Relaxed structures from a DFT study of Mo at the Σ13 (31-40)[0001] symmetric tilt grain boundary in hcp Ru

They can include metastable forms and reference structures, such as a clean host or a free molecule. Learned potentials proposed many of the starting structures, and made any amorphous part.

A slab (MoRu143, net moment 3 μB), relaxed in r2SCAN with the first 24 atoms held:
144
Lattice="8.5247 0 0 4.2623 9.7498 0 0 0 35.93" pbc="T T F"
Ru 5.33 7.684 16.009
Ru 9.592 7.684 16.009
Ru 3.198 2.045 16.14
Ru 7.461 2.045 16.14
Ru 1.067 0.569 16.972
Ru 5.33 0.569 16.972
Ru 3.198 4.705 17.089
Ru 7.461 4.705 17.089
Ru 5.33 3.214 17.297
Ru 9.592 3.214 17.297
Ru 3.198 7.139 17.406
Ru 7.461 7.139 17.406
Ru 3.198 2.265 18.526
Ru 7.461 2.265 18.526
Ru 5.33 8.091 18.634
Ru 9.592 8.091 18.634
Ru 7.461 9.581 18.842
Ru 11.723 9.581 18.842
Ru 5.33 5.447 18.957
Ru 9.592 5.447 18.957
Ru 3.198 6.922 19.791
Ru 7.461 6.922 19.791
Ru 5.33 2.812 19.922
Ru 9.592 2.812 19.922
Ru 5.328 7.522 6.499
Ru 9.59 7.522 6.499
Ru 3.197 1.688 6.7
Ru 7.46 1.688 6.7
Ru 1.067 0.05 7.06
Ru 5.329 0.05 7.06
Ru 3.198 4.258 7.247
Ru 7.46 4.258 7.247
Ru 5.329 2.834 7.649
Ru 9.591 2.834 7.649
Ru 3.196 6.953 7.862
Ru 7.459 6.952 7.862
Ru 5.329 5.445 8.272
Ru 9.592 5.445 8.272
Ru 7.46 9.542 8.494
Ru 11.722 9.542 8.494
Ru 5.329 8.072 8.981
Ru 9.591 8.072 8.981
Ru 3.198 2.462 9.141
Ru 7.46 2.462 9.141
Ru 1.067 0.969 9.569
Ru 5.329 0.969 9.569
Ru 3.198 5.079 9.764
Ru 7.461 5.079 9.764
Ru 5.329 3.585 10.224
Ru 9.591 3.585 10.224
Ru 7.46 7.689 10.482
Ru 11.723 7.688 10.482
Ru 5.33 6.185 10.864
Ru 9.592 6.185 10.864
Ru 3.198 0.563 11.078
Ru 7.46 0.563 11.078
Ru 5.329 8.827 11.578
Ru 9.591 8.827 11.578
Ru 3.198 3.193 11.772
Ru 7.46 3.193 11.772
Ru 1.067 1.683 12.152
Ru 5.329 1.683 12.152
Ru 3.198 5.81 12.367
Ru 7.46 5.81 12.367
Ru 5.329 4.322 12.872
Ru 9.591 4.322 12.872
Ru 7.46 8.441 13.09
Ru 11.722 8.441 13.09
Ru 5.329 6.936 13.441
Ru 9.592 6.936 13.441
Ru 3.198 1.294 13.648
Ru 7.46 1.294 13.648
Ru 5.329 9.572 14.221
Ru 9.592 9.572 14.221
Ru 3.198 3.932 14.377
Ru 7.46 3.932 14.377
Ru 1.067 2.425 14.729
Ru 5.33 2.425 14.73
Ru 3.198 6.528 14.931
Ru 7.46 6.528 14.931
Ru 5.329 5.077 15.479
Ru 9.592 5.077 15.478
Ru 7.46 9.199 15.752
Ru 11.723 9.199 15.752
Ru 3.198 4.327 20.177
Ru 7.461 4.327 20.177
Ru 1.067 0.204 20.451
Ru 5.329 0.203 20.455
Ru 3.196 1.656 21.002
Ru 7.462 1.657 21.002
Ru 5.33 7.303 21.203
Ru 9.592 7.303 21.201
Ru 7.458 8.809 21.553
Ru 11.724 8.809 21.553
Ru 5.329 4.702 21.709
Ru 9.592 4.701 21.708
Ru 3.198 6.174 22.287
Ru 7.46 6.174 22.287
Ru 1.067 2.07 22.493
Ru 5.329 2.068 22.49
Ru 3.2 3.571 22.837
Ru 7.458 3.571 22.837
Ru 9.591 9.204 23.048
Ru 5.329 9.2 23.06
Ru 3.199 0.939 23.564
Ru 7.459 0.939 23.564
Ru 5.33 6.565 23.784
Ru 9.592 6.563 23.784
Ru 7.462 8.072 24.163
Ru 11.721 8.072 24.162
Ru 9.591 3.95 24.346
Ru 5.328 3.96 24.351
Ru 3.195 5.442 24.856
Ru 7.463 5.442 24.856
Ru 1.067 1.315 25.066
Ru 5.329 1.317 25.064
Ru 3.199 2.819 25.446
Ru 7.46 2.819 25.446
Ru 5.329 8.471 25.707
Ru 9.591 8.473 25.704
Ru 3.201 0.209 26.176
Ru 7.457 0.209 26.176
Ru 5.329 5.838 26.368
Ru 9.591 5.837 26.366
Ru 7.461 7.339 26.799
Ru 11.722 7.34 26.799
Ru 5.329 3.214 26.944
Ru 9.591 3.196 26.949
Ru 3.193 4.676 27.442
Ru 7.464 4.676 27.441
Ru 1.067 0.571 27.647
Ru 5.329 0.576 27.67
Ru 3.2 2.083 28.063
Ru 7.455 2.083 28.062
Ru 5.329 7.709 28.289
Mo 9.591 7.723 28.28
Ru 7.437 9.164 28.71
Ru 11.745 9.164 28.709
Ru 5.329 4.925 28.868
Ru 9.591 4.928 28.889
Ru 3.184 6.546 29.267
Ru 7.474 6.545 29.268
Ru 5.329 2.645 29.432
Ru 9.591 2.634 29.43
